Relaxed structures from a DFT study of an O vacancy near the interface of amorphous Al2O3 on amorphous InGaZn4O7

They can include metastable forms and reference structures, such as a clean host or a free molecule. Learned potentials proposed many of the starting structures, and made any amorphous part.

A reaction's end (Al52Ga11HIn11O154Zn44, charge +1), relaxed in r2SCAN:
273
Lattice="11 0 0 0 11 0 0 0 25.5228" pbc="T T T"
O 2.184 0.324 0.041
Zn 3.599 4.405 0.049
Al 3.626 1.351 0.081
Zn 0.561 1.338 0.221
O 5.564 3.943 0.165
O 8.561 7.753 0.17
Al 10.688 4.586 0.341
Zn 2.247 6.966 0.37
Zn 10.517 7.902 0.447
Zn 5.087 8.64 0.39
Ga 6.651 0.513 0.496
O 7.009 9.741 0.582
In 7.564 5.807 0.654
O 3.204 8.835 0.791
Zn 8.627 2.31 1.416
O 3.001 5.604 1.441
O 6.02 7.194 1.419
O 3.974 1.889 1.725
O 10.424 1.561 1.843
O 6.886 1.372 2.11
O 7.774 3.992 2.066
O 10.852 4.483 2.136
O 0.873 7.604 2.078
In 7.752 8.454 2.125
In 5.717 3.202 2.285
Zn 4.472 6.521 2.385
Zn 1.359 5.702 2.582
O 8.719 6.612 2.571
Zn 2.359 8.895 2.64
Zn 10.73 10.905 2.819
O 9.545 9.371 2.969
Ga 3.06 0.957 3.067
O 1.684 10.684 3.056
Zn 0.341 2.793 3.167
O 4.888 4.881 3.333
Zn 10.487 7.68 3.517
In 8.955 4.829 3.644
O 3.804 7.905 3.626
O 6.959 9.569 3.671
Zn 6.344 0.605 3.829
O 2.169 2.443 3.808
O 4.429 10.976 3.806
O 5.488 2.497 4.403
Zn 5.251 8.976 4.447
O 1.948 5.47 4.451
Ga 8.666 10.008 4.622
O 10.215 3.382 4.714
In 3.431 3.862 4.667
O 10.3 0.165 4.81
Zn 5.752 5.769 4.844
O 0.952 8.379 4.819
O 9.963 6.322 5.063
Zn 2.626 7.293 5.085
Zn 1.059 10.337 5.223
O 7.575 5.022 5.282
O 7.678 0.433 5.357
O 6.374 7.396 5.59
Zn 4.364 0.606 5.662
In 0.379 4.847 5.773
O 8.938 8.65 5.846
Zn 9.454 1.591 5.903
Ga 8.147 6.865 5.947
O 2.503 0.31 6.141
O 4.66 4.669 6.098
In 6.473 3.253 6.179
O 5.015 9.767 6.224
In 10.796 7.972 6.577
O 1.855 3.624 6.667
O 3.287 7.7 6.848
Zn 6.656 10.777 6.899
Zn 1.563 1.692 6.989
O 5.454 1.459 7.061
O 8.231 2.485 7.138
Zn 5.41 8.142 7.252
Zn 2.962 9.633 7.295
O 0.862 9.537 7.377
O 0.562 6.198 7.474
O 10.753 1.522 7.574
O 8.719 6.862 7.779
Zn 4.681 5.12 7.98
O 6.244 4.022 8.219
Zn 2.347 6.838 8.257
O 6.79 9.565 8.393
Zn 9.726 2.891 8.525
Ga 1.991 3.868 8.526
Zn 0.095 10.849 8.54
Zn 4.26 1.2 8.565
O 5.6 6.746 8.559
Zn 7.005 2.329 8.769
O 2.607 2.158 8.891
Zn 7.298 5.605 8.855
O 3.892 10.302 8.901
Zn 10.214 5.756 8.982
O 3.121 5.165 9.148
In 8.366 8.479 9.214
O 0.406 4.037 9.41
O 8.79 4.456 9.361
O 9.596 10.129 9.642
O 5.72 1.35 9.938
O 2.211 7.772 9.888
Zn 5.697 10.185 10.009
O 8.599 2.008 10.056
O 1.234 0.001 10.172
Zn 5.522 7.245 10.419
O 10.286 7.164 10.374
O 7.504 7.06 10.476
In 2.87 9.603 10.632
Ga 8.579 0.324 10.735
In 2.183 1.723 10.971
Ga 8.429 3.637 11.103
Ga 0.969 7.269 11.112
Zn 3.442 5.112 11.213
O 4.75 8.822 11.231
O 7.255 10.201 11.212
O 6.606 3.855 11.325
Zn 10.925 10.157 11.319
Ga 5.415 2.435 11.382
Zn 0.416 4.347 11.373
O 3.721 3.184 11.525
O 3.446 0.275 11.812
O 9.622 4.863 11.848
Zn 8.86 6.889 11.855
O 1.665 5.766 12.039
O 4.912 6.119 11.964
O 0.66 2.576 12.128
O 0.981 8.81 12.112
O 9.671 0.255 12.232
Zn 6.403 5.207 12.76
O 8.429 2.547 12.873
Zn 4.735 7.838 12.989
Zn 7.666 9.745 13.007
O 5.616 1.557 13.104
Ga 10.141 1.879 13.12
Al 4.076 0.518 13.412
O 8.979 8.35 13.383
O 7.963 6.033 13.59
Zn 10.876 8.577 13.739
Zn 9.696 5.176 13.78
O 2.982 7.543 13.838
Zn 4.27 3.248 14.029
Al 1.997 6.069 13.999
Ga 7.093 2.324 14.125
O 6.301 8.387 14.085
O 3.136 1.672 14.239
Zn 1.499 2.668 14.165
O 2.694 4.425 14.213
O 0.206 6.628 14.24
O 6.158 3.983 14.32
O 0.168 1.145 14.39
O 10.521 3.631 14.431
O 4.188 10.001 14.364
O 7.167 10.74 14.626
Al 7.74 7.444 14.683
Al 2.832 8.906 14.935
O 1.193 9.568 14.87
Al 5.764 9.79 15.264
Al 0.318 10.939 15.579
O 7.851 1.923 15.798
Al 8.117 0.195 16.032
Al 5.916 4.804 15.987
O 4.371 5.698 15.979
O 1.871 6.026 15.991
O 6.87 6.449 16.044
O 9.655 10.305 15.959
O 4.546 3.244 16.131
Al 2.978 4.423 16.127
Al 0.234 6.682 16.065
O 9.019 7.591 16.074
Al 10.744 3.747 16.154
O 1.488 3.25 16.265
O 5.327 0.2 16.576
O 10.136 5.391 16.583
O 3.196 8.405 16.583
O 6.396 8.969 16.711
O 7.481 4.3 16.938
Al 8.387 5.873 16.942
Al 9.721 8.902 17.047
O 0.833 0.547 17.069
Al 4.827 1.819 17.118
O 0.339 8.162 17.088
O 9.877 2.862 17.338
Al 3.511 6.494 17.373
Al 1.613 1.984 17.527
Al 7.991 2.66 17.516
O 7.743 0.046 17.775
Al 6.396 7.552 17.799
Al 1.932 8.638 17.825
O 3.272 1.515 17.935
O 3.074 4.737 17.914
Al 6.077 10.306 18.006
O 6.184 2.428 18.156
O 5.057 6.553 18.391
O 7.851 6.669 18.474
O 2.441 7.192 18.633
O 9.448 9.4 18.713
O 2.179 10.023 18.836
O 1.132 2.929 18.942
O 5.94 8.851 19.077
O 8.717 1.989 19.162
Al 10.258 2.965 19.174
Al 8.922 0.17 19.276
Al 3.302 0.331 19.258
O 9.542 4.723 19.349
O 5.077 0.181 19.352
H 10.367 5.261 19.369
Al 2.542 4.191 19.475
Al 5.804 3.128 19.711
O 6.539 4.743 19.995
Al 5.203 5.933 20.049
O 3.993 3.138 20.077
O 1.111 5.287 20.078
Al 8.211 5.769 20.071
Al 9.883 8.309 20.053
O 10.635 0.29 20.228
O 0.658 8.357 20.151
Al 2.017 6.981 20.341
Al 1.091 10.123 20.395
O 3.575 5.585 20.615
Al 5.019 8.655 20.581
O 7.73 10.817 20.571
O 2.386 0.415 20.774
Al 6.093 0.375 20.907
O 10.608 2.954 20.995
O 3.288 8.35 20.985
O 5.943 2.113 21.147
O 5.848 7.163 21.167
Al 0.609 4.313 21.456
O 9.496 9.175 21.612
Al 10.783 1.36 21.729
O 5.29 9.985 21.674
Al 4.271 2.657 21.827
O 8.492 5.631 21.917
O 2.236 3.746 22.047
O 1.847 6.63 22.142
Al 9.014 7.368 22.147
Al 8.39 10.478 22.23
O 0.878 10.126 22.336
O 9.242 1.107 22.536
Al 3.303 5.342 22.512
Al 2.356 0.32 22.562
O 3.978 1.147 22.715
O 4.74 4.104 22.798
Al 2.974 8.072 22.761
O 6.825 0.348 22.988
O 1.104 1.612 22.991
O 10.81 4.811 22.966
O 7.618 7.968 22.997
Al 5.975 7.237 23.075
O 4.22 6.839 23.158
O 7.585 3.42 23.339
Al 8.97 4.64 23.304
O 10.431 7.5 23.253
Al 10.609 9.316 23.39
Al 5.061 10.579 23.395
Al 7.906 1.691 23.527
O 3.226 9.867 23.487
Al 0.817 6.361 23.653
Al 1.687 3.257 23.803
O 8.958 9.943 23.894
Al 6.066 4.232 23.98
O 2.3 5.088 24.092
O 5.741 8.879 24.102
O 6.589 5.889 24.151
O 1.934 7.874 24.226
Al 7.695 8.892 24.564
O 3.082 2.738 24.76
Al 2.118 9.581 25.034
O 5.043 0.42 25.087
O 0.435 3.169 25.132
O 9.084 4.749 25.1
O 0.296 9.546 25.092
O 7.998 1.519 25.258
O 0.348 6.153 25.419

A reaction's end (Al52Ga11HIn11O154Zn44, charge +1), relaxed in r2SCAN:
273
Lattice="11 0 0 0 11 0 0 0 25.5228" pbc="T T T"
Al 3.618 1.36 0.058
Zn 3.555 4.385 0.064
Zn 0.562 1.356 0.24
O 5.504 3.861 0.15
O 8.585 7.771 0.173
Al 10.646 4.591 0.327
Zn 2.222 6.944 0.346
Zn 5.082 8.632 0.375
Ga 6.646 0.518 0.484
O 7.049 9.756 0.541
Zn 10.508 7.884 0.599
In 7.559 5.818 0.665
O 3.204 8.816 0.798
Zn 8.618 2.291 1.414
O 2.985 5.608 1.432
O 6.003 7.204 1.402
O 3.959 1.872 1.712
O 10.418 1.551 1.84
O 7.766 3.974 2.044
O 6.881 1.358 2.101
O 10.84 4.473 2.116
O 0.869 7.58 2.124
In 7.747 8.459 2.112
In 5.708 3.192 2.278
Zn 4.46 6.522 2.384
O 8.657 6.582 2.532
Zn 1.354 5.676 2.591
Zn 2.369 8.886 2.656
Zn 10.744 10.886 2.809
O 9.557 9.348 2.944
O 1.688 10.672 3.025
Ga 3.055 0.949 3.065
Zn 0.332 2.778 3.168
O 4.874 4.878 3.316
In 8.945 4.818 3.631
Zn 10.506 7.7 3.593
O 3.807 7.903 3.631
O 6.959 9.589 3.639
Zn 6.321 0.626 3.846
O 2.164 2.436 3.801
O 4.415 10.983 3.826
O 5.51 2.514 4.379
O 1.961 5.46 4.449
Zn 5.278 8.954 4.451
Ga 8.655 10.018 4.594
O 10.207 3.369 4.701
In 3.434 3.84 4.676
O 10.293 0.161 4.79
Zn 5.747 5.752 4.83
O 0.945 8.374 4.878
O 9.965 6.295 5.022
Zn 2.623 7.293 5.094
O 7.681 0.439 5.349
O 7.573 5.018 5.271
Zn 1.012 10.317 5.276
O 6.363 7.386 5.566
Zn 4.322 0.528 5.704
In 0.388 4.82 5.753
O 8.944 8.63 5.769
Zn 9.45 1.575 5.912
Ga 8.138 6.862 5.909
O 4.662 4.662 6.096
O 2.468 0.249 6.184
In 6.471 3.242 6.179
O 5.089 9.763 6.212
In 10.756 7.944 6.633
O 1.86 3.586 6.655
O 3.286 7.735 6.844
Zn 6.671 10.804 6.916
O 5.425 1.465 7.039
Zn 1.555 1.658 7.026
O 8.225 2.472 7.139
Zn 5.38 8.158 7.253
O 0.604 6.161 7.43
O 0.785 9.528 7.439
Zn 2.855 9.608 7.412
O 10.736 1.496 7.585
O 8.779 6.906 7.725
Zn 4.705 5.121 7.98
O 6.272 4.041 8.211
Zn 2.377 6.797 8.232
O 6.791 9.619 8.435
Zn 9.729 2.875 8.536
Ga 2.003 3.843 8.518
O 5.621 6.762 8.54
Zn 4.266 1.19 8.573
Zn 0.072 10.86 8.639
Zn 7.019 2.346 8.781
O 2.596 2.129 8.891
Zn 7.32 5.629 8.852
Zn 10.268 5.726 8.941
O 3.881 10.306 8.928
O 3.141 5.131 9.133
In 8.381 8.511 9.169
O 8.814 4.479 9.337
O 0.421 4.013 9.408
O 9.547 10.152 9.701
O 5.716 1.398 9.934
O 2.377 7.747 9.852
O 8.586 2.049 10.07
Zn 5.725 10.231 10.075
O 10.445 7.162 10.234
O 1.194 10.982 10.253
O 7.547 7.076 10.427
Zn 5.541 7.285 10.398
In 2.873 9.621 10.694
Ga 8.58 0.38 10.826
In 2.17 1.712 10.976
Ga 1.088 7.278 11.044
Ga 8.442 3.691 11.095
Zn 3.484 5.119 11.212
O 4.789 8.847 11.257
Ga 5.43 2.485 11.379
O 6.622 3.915 11.354
Zn 0.426 4.414 11.363
Zn 10.819 10.013 11.408
O 7.201 10.357 11.356
O 3.729 3.199 11.533
Zn 8.999 6.949 11.73
O 3.498 0.326 11.83
O 9.621 4.958 11.832
O 4.952 6.144 11.945
O 1.715 5.784 12.038
O 1.201 8.819 12.044
O 9.789 0.426 12.202
O 0.749 2.684 12.156
O 9.4 8.632 12.661
Zn 6.481 5.315 12.773
O 8.477 2.658 12.87
Zn 4.749 7.843 12.984
Zn 7.759 9.579 13.029
O 5.653 1.645 13.126
Ga 10.208 2 13.121
Al 4.144 0.538 13.428
O 8.002 6.214 13.645
Zn 0.022 8.578 13.682
Zn 9.677 5.283 13.783
O 3.021 7.533 13.873
Zn 4.33 3.276 14.033
Al 2.014 6.077 13.997
Ga 7.129 2.45 14.09
Zn 1.605 2.702 14.137
O 2.754 4.447 14.229
O 0.234 6.661 14.224
O 6.322 8.27 14.169
O 3.227 1.669 14.323
O 4.239 9.979 14.334
O 0.249 1.26 14.392
O 10.533 3.732 14.389
O 6.205 4.092 14.357
O 7.196 10.602 14.61
O 1.245 9.615 14.84
Al 2.87 8.919 14.933
Al 7.592 7.296 14.999
Al 5.782 9.725 15.278
Al 0.385 0.011 15.528
O 7.788 1.896 15.742
O 9.079 7.829 15.819
Al 8.128 0.19 15.946
O 9.72 10.442 15.91
O 4.409 5.723 16.032
O 1.849 6.021 15.989
Al 0.199 6.701 16.047
Al 10.746 3.775 16.108
Al 2.98 4.456 16.137
Al 5.91 4.747 16.089
O 4.583 3.259 16.159
O 1.494 3.276 16.252
O 6.983 6.344 16.372
O 5.306 0.135 16.558
O 10.09 5.425 16.596
O 3.209 8.42 16.59
O 6.372 8.886 16.747
Al 9.765 8.988 16.909
O 0.887 0.53 17.054
Al 4.796 1.763 17.069
O 7.368 4.124 17.055
O 0.344 8.183 17.065
O 9.845 2.847 17.233
Al 3.53 6.516 17.407
Al 1.596 1.999 17.503
Al 7.941 2.49 17.526
Al 8.481 5.437 17.49
O 7.731 0.052 17.701
Al 1.932 8.653 17.811
O 3.255 1.521 17.93
O 3.083 4.747 17.931
Al 6.452 7.499 17.895
Al 6.071 10.266 17.994
O 6.115 2.285 18.196
O 5.039 6.582 18.471
O 2.427 7.209 18.635
O 9.442 9.397 18.604
O 7.83 6.643 18.742
O 2.156 10.025 18.847
O 1.074 2.943 18.904
O 8.773 1.91 19.098
Al 10.183 3.071 19.079
O 9.161 4.588 19.08
O 6.015 8.848 19.132
Al 8.915 0.137 19.223
O 5.025 0.112 19.339
Al 3.267 0.334 19.255
Al 2.458 4.179 19.45
Al 5.631 3.038 19.689
Al 9.955 8.39 19.941
O 6.361 4.635 20.048
O 3.856 3.088 20.099
O 1.103 5.293 20.067
Al 8.016 5.417 20.108
Al 5.132 5.929 20.106
O 0.672 8.378 20.164
O 10.608 0.21 20.275
Al 2.012 6.954 20.341
H 9.654 6.88 20.427
Al 1.113 10.114 20.425
O 7.696 10.881 20.514
Al 5.022 8.643 20.591
O 3.525 5.576 20.656
O 2.376 0.393 20.804
Al 6.047 0.351 20.866
O 10.518 3.022 20.929
O 3.286 8.334 20.992
O 5.827 2.07 21.149
O 5.823 7.14 21.216
Al 0.544 4.357 21.426
O 9.174 9.015 21.373
Al 10.723 1.421 21.664
O 5.272 9.982 21.68
O 8.434 5.659 21.848
Al 4.179 2.635 21.853
O 2.151 3.754 22.069
Al 8.386 10.479 22.147
O 1.809 6.64 22.151
Al 8.994 7.393 22.157
O 0.853 10.055 22.388
O 9.207 1.116 22.487
Al 3.244 5.337 22.535
Al 2.306 0.306 22.599
O 3.913 1.144 22.774
O 4.673 4.083 22.812
Al 2.942 8.073 22.767
O 1.034 1.606 22.945
O 10.722 4.864 22.928
O 6.83 0.315 22.989
Al 5.936 7.211 23.118
O 7.611 7.862 23.082
O 4.172 6.829 23.2
O 10.424 7.547 23.2
O 7.545 3.416 23.297
Al 8.897 4.665 23.29
Al 5.048 10.565 23.398
Al 7.886 1.681 23.504
O 3.214 9.848 23.499
Al 0.769 6.371 23.649
Al 10.69 9.301 23.555
Al 1.623 3.252 23.793
O 9.005 9.894 23.777
Al 6.011 4.189 23.988
O 2.233 5.096 24.106
O 5.729 8.874 24.093
O 6.545 5.837 24.171
O 1.875 7.897 24.228
Al 7.721 8.892 24.552
O 3.002 2.741 24.772
O 5.035 0.414 25.083
O 0.358 3.166 25.096
O 9.044 4.764 25.076
Al 2.128 9.578 25.071
O 7.997 1.52 25.234
O 0.296 9.543 25.227
O 0.295 6.169 25.413
O 2.172 0.333 25.52

A reaction's end (Al52Ga11HIn11O154Zn44, charge +1), relaxed in r2SCAN:
273
Lattice="11 0 0 0 11 0 0 0 25.5228" pbc="T T T"
O 2.184 0.335 0.005
Al 3.627 1.365 0.081
Zn 3.603 4.372 0.102
O 5.533 3.825 0.18
O 8.629 7.811 0.213
Zn 0.587 1.366 0.275
Zn 2.29 6.946 0.32
Al 10.7 4.617 0.362
Zn 5.11 8.656 0.382
Ga 6.646 0.528 0.508
Zn 10.555 7.906 0.596
O 7.031 9.761 0.578
In 7.605 5.846 0.677
O 3.219 8.824 0.78
Zn 8.637 2.298 1.443
O 3.017 5.62 1.44
O 6.03 7.227 1.42
O 3.968 1.877 1.732
O 10.438 1.563 1.866
O 6.892 1.366 2.126
O 7.791 3.985 2.059
O 10.877 4.501 2.145
O 0.885 7.602 2.128
In 7.764 8.471 2.141
In 5.732 3.2 2.298
Zn 4.493 6.534 2.392
Zn 1.39 5.711 2.599
O 8.677 6.592 2.553
Zn 2.387 8.899 2.642
Zn 10.757 10.898 2.836
O 9.569 9.362 2.969
O 1.701 10.678 3.027
Ga 3.066 0.954 3.082
Zn 0.353 2.797 3.182
O 4.891 4.887 3.327
In 8.959 4.826 3.647
Zn 10.518 7.704 3.593
O 3.816 7.915 3.627
O 6.971 9.597 3.667
O 2.176 2.44 3.819
O 4.429 10.985 3.833
Zn 6.335 0.627 3.862
O 5.512 2.518 4.394
O 1.978 5.471 4.457
Zn 5.279 8.967 4.458
Ga 8.67 10.025 4.619
O 10.218 3.376 4.713
In 3.447 3.848 4.682
O 10.307 0.168 4.811
Zn 5.755 5.765 4.842
O 0.953 8.376 4.882
O 9.975 6.306 5.034
Zn 2.635 7.304 5.092
O 7.582 5.027 5.282
Zn 1.022 10.315 5.293
O 7.692 0.446 5.366
O 6.374 7.399 5.573
Zn 4.335 0.546 5.706
In 0.401 4.83 5.755
O 8.952 8.639 5.798
Zn 9.458 1.589 5.916
Ga 8.147 6.869 5.919
O 4.672 4.672 6.102
O 2.482 0.26 6.181
In 6.48 3.253 6.185
O 5.08 9.77 6.222
In 10.77 7.946 6.638
O 1.869 3.591 6.654
O 3.299 7.733 6.842
Zn 6.673 10.802 6.921
O 5.438 1.469 7.05
Zn 1.557 1.664 7.015
O 8.231 2.485 7.139
Zn 5.394 8.161 7.256
O 0.61 6.163 7.437
O 0.805 9.533 7.432
Zn 2.883 9.613 7.398
O 10.743 1.5 7.584
O 8.781 6.897 7.734
Zn 4.704 5.118 7.986
O 6.269 4.036 8.218
Zn 2.388 6.795 8.225
O 6.786 9.604 8.428
Zn 9.731 2.877 8.534
Ga 2.003 3.842 8.516
O 5.618 6.757 8.54
Zn 4.264 1.192 8.572
Zn 0.075 10.859 8.626
Zn 7.014 2.337 8.775
O 2.595 2.127 8.886
Zn 7.316 5.625 8.854
Zn 10.262 5.721 8.936
O 3.884 10.307 8.93
O 3.14 5.127 9.135
In 8.379 8.503 9.169
O 8.809 4.474 9.335
O 0.418 4.008 9.402
O 9.547 10.147 9.683
O 2.374 7.739 9.846
O 5.712 1.39 9.933
O 8.584 2.041 10.058
Zn 5.716 10.224 10.064
O 10.437 7.155 10.233
O 1.191 10.974 10.242
O 7.54 7.069 10.423
Zn 5.536 7.281 10.395
In 2.867 9.612 10.685
Ga 8.576 0.373 10.809
In 2.163 1.702 10.964
Ga 1.083 7.267 11.031
Ga 8.431 3.678 11.086
Zn 3.48 5.109 11.207
O 6.611 3.904 11.343
O 4.782 8.842 11.254
O 7.197 10.349 11.334
Ga 5.419 2.475 11.375
Zn 0.421 4.399 11.355
Zn 10.815 10.004 11.39
O 3.718 3.188 11.528
Zn 8.988 6.933 11.725
O 3.482 0.314 11.827
O 9.617 4.936 11.821
O 4.945 6.137 11.939
O 1.709 5.773 12.026
O 1.195 8.81 12.03
O 0.74 2.665 12.148
O 9.783 0.415 12.185
O 9.382 8.628 12.643
Zn 6.467 5.297 12.761
O 8.454 2.634 12.856
Zn 4.745 7.835 12.974
Zn 7.743 9.579 13.011
O 5.631 1.632 13.122
Ga 10.189 1.986 13.113
Al 4.122 0.529 13.423
O 7.998 6.203 13.607
Zn 0.003 8.556 13.65
Zn 9.665 5.256 13.767
O 3.019 7.515 13.866
Zn 4.315 3.254 14.034
Al 1.996 6.066 13.977
Ga 7.111 2.43 14.084
Zn 1.587 2.679 14.107
O 6.336 8.294 14.131
O 2.738 4.433 14.209
O 0.211 6.643 14.184
O 3.203 1.653 14.321
O 6.184 4.075 14.344
O 4.223 9.971 14.336
O 0.223 1.228 14.386
O 10.511 3.691 14.359
O 7.192 10.631 14.591
O 1.225 9.563 14.827
Al 2.861 8.896 14.928
Al 7.59 7.288 14.957
Al 5.784 9.745 15.248
Al 0.355 10.955 15.494
O 7.78 1.903 15.739
O 9.08 7.801 15.805
Al 8.12 0.197 15.943
O 9.693 10.411 15.917
O 4.376 5.718 16.02
O 1.807 6.01 15.957
Al 0.155 6.694 16.007
Al 10.726 3.74 16.077
Al 2.951 4.458 16.101
Al 5.895 4.753 16.066
O 1.475 3.245 16.224
O 4.565 3.251 16.16
O 6.903 6.346 16.281
O 10.072 5.389 16.523
O 5.302 0.155 16.554
O 3.194 8.41 16.596
O 6.377 8.911 16.712
Al 9.732 8.961 16.932
O 0.903 0.44 17.015
O 7.361 4.131 17.045
Al 4.784 1.772 17.102
O 0.313 8.146 17.082
O 9.833 2.83 17.229
Al 1.566 1.931 17.433
Al 3.544 6.493 17.422
Al 7.911 2.485 17.527
Al 8.512 5.401 17.477
O 7.721 0.093 17.705
Al 6.448 7.49 17.811
Al 1.904 8.616 17.791
O 3.22 1.488 17.932
O 3.059 4.74 17.892
Al 6.069 10.268 17.975
O 6.103 2.305 18.222
O 5.061 6.572 18.477
O 7.882 6.7 18.574
O 9.412 9.411 18.625
O 2.425 7.199 18.656
O 1.055 2.865 18.848
O 2.032 9.957 18.893
O 8.739 1.961 19.12
Al 10.168 3.092 19.077
O 9.259 4.672 19.058
O 6.044 8.841 19.1
Al 8.896 0.175 19.243
Al 3.209 0.269 19.236
O 4.975 0.076 19.317
Al 2.442 3.994 19.313
Al 5.724 3.138 19.717
Al 9.581 8.235 19.936
O 6.531 4.709 20.047
O 3.9 3.152 20.061
O 1.306 5.189 20.077
Al 8.291 5.699 20.137
Al 5.311 5.969 20.135
O 10.563 0.298 20.26
O 0.459 8.369 20.301
Al 2.335 6.754 20.354
Al 0.986 10.178 20.427
O 7.667 10.915 20.521
Al 5.09 8.674 20.593
O 2.324 0.413 20.773
Al 6.01 0.4 20.822
O 3.735 5.64 20.771
O 10.577 3.059 20.917
O 3.348 8.318 20.971
O 5.819 2.108 21.143
H 0.415 8.056 21.225
O 5.932 7.215 21.251
Al 0.679 4.319 21.447
O 9.207 9.112 21.454
Al 10.707 1.468 21.677
O 5.285 10.027 21.673
Al 4.147 2.693 21.846
O 8.538 5.591 21.955
O 2.289 3.71 22.111
O 1.852 6.651 22.117
Al 8.979 7.372 22.16
Al 8.357 10.528 22.173
O 0.832 10.079 22.354
O 9.201 1.159 22.504
Al 2.306 0.334 22.571
Al 3.372 5.341 22.598
O 3.909 1.167 22.739
O 4.748 4.086 22.85
Al 2.999 8.096 22.757
O 1.03 1.632 22.945
O 6.832 0.348 23.029
O 10.868 4.798 22.969
O 10.487 7.561 23.137
O 4.222 6.867 23.227
Al 5.984 7.238 23.163
O 7.663 7.843 23.17
Al 9.012 4.603 23.329
O 7.596 3.419 23.376
Al 5.066 10.608 23.393
Al 10.65 9.333 23.526
O 3.214 9.874 23.471
Al 7.896 1.689 23.557
Al 0.829 6.383 23.647
Al 1.649 3.277 23.824
O 8.991 9.948 23.824
Al 6.068 4.194 24.034
O 2.305 5.124 24.116
O 5.75 8.914 24.09
O 1.921 7.898 24.204
O 6.521 5.86 24.256
Al 7.743 8.92 24.594
O 3.024 2.748 24.793
Al 2.141 9.585 25.048
O 5.041 0.434 25.089
O 0.406 3.182 25.145
O 9.107 4.781 25.104
O 0.316 9.544 25.182
O 8.027 1.503 25.281
O 0.346 6.188 25.409
